Relaxed crystal structures

Li2PdI6 (C2/m), relaxed in r2SCAN+rVV10:
{"group": "C2/m", "cell": {"a": 11.914, "b": 7.78, "c": 9.013, "beta": 132.39}, "sites": [["Li", "4h", 0, 0.2289, 0.5], ["Pd", "2a", 0, 0, 0], ["I", "4i", 0.2854, 0, 0.3372], ["I", "4i", 0.0952, 0, 0.8057], ["I", "4i", 0.4204, 0, 0.7963]]}

Rb2PdI6 (C2/m), relaxed in r2SCAN+rVV10:
{"group": "C2/m", "cell": {"a": 12.796, "b": 8.589, "c": 8.408, "beta": 123.49}, "sites": [["Rb", "4h", 0, 0.2553, 0.5], ["Pd", "2a", 0, 0, 0], ["I", "4i", 0.1738, 0, 0.3683], ["I", "4i", 0.1747, 0, 0.927], ["I", "4i", 0.4197, 0, 0.804]]}

Ag2PdI6 (C2/m), relaxed in r2SCAN+rVV10:
{"group": "C2/m", "cell": {"a": 12.022, "b": 7.461, "c": 9.232, "beta": 133.25}, "sites": [["Ag", "4h", 0, 0.2067, 0.5], ["Pd", "2a", 0, 0, 0], ["I", "4i", 0.2831, 0, 0.3481], ["I", "4i", 0.1145, 0, 0.8365], ["I", "4i", 0.4161, 0, 0.7979]]}

Cs2PtI6 (I4mm), relaxed in r2SCAN+rVV10:
{"group": "I4mm", "cell": {"a": 8.946, "c": 9.097}, "sites": [["Cs", "4b", 0, 0.5, 0.25], ["Pt", "2a", 0, 0, 0.0078], ["I", "2a", 0, 0, 0.3201], ["I", "2a", 0, 0, 0.649], ["I", "8c", 0.2093, 0.2093, 0.0008]]}

Cs2NiI6 (I4/mmm), relaxed in r2SCAN+rVV10:
{"group": "I4/mmm", "cell": {"a": 8.847, "c": 9.087}, "sites": [["Cs", "4d", 0, 0.5, 0.25], ["Ni", "2a", 0, 0, 0], ["I", "4e", 0, 0, 0.3394], ["I", "8h", 0.2033, 0.2033, 0]]}

CaPd2I6 (C2/m), relaxed in r2SCAN+rVV10:
{"group": "C2/m", "cell": {"a": 8.364, "b": 11.578, "c": 6.716, "beta": 100.93}, "sites": [["Ca", "2d", 0, 0.5, 0.5], ["Pd", "4g", 0, 0.1687, 0], ["I", "4i", 0.1243, 0, 0.2508], ["I", "8j", 0.1569, 0.3265, 0.2369]]}

Ag2SeI6 (C2/m), relaxed in r2SCAN+rVV10:
{"group": "C2/m", "cell": {"a": 12.314, "b": 7.619, "c": 9.345, "beta": 132.43}, "sites": [["Ag", "4h", 0, 0.2207, 0.5], ["Se", "2a", 0, 0, 0], ["I", "4i", 0.29, 0, 0.358], ["I", "4i", 0.1123, 0, 0.8177], ["I", "4i", 0.4241, 0, 0.805]]}

Li2SeI6 (C2/m), relaxed in r2SCAN+rVV10:
{"group": "C2/m", "cell": {"a": 12.209, "b": 7.835, "c": 9.191, "beta": 132.1}, "sites": [["Li", "4h", 0, 0.2294, 0.5], ["Se", "2a", 0, 0, 0], ["I", "4i", 0.2944, 0, 0.3512], ["I", "4i", 0.1011, 0, 0.7998], ["I", "4i", 0.4274, 0, 0.8035]]}
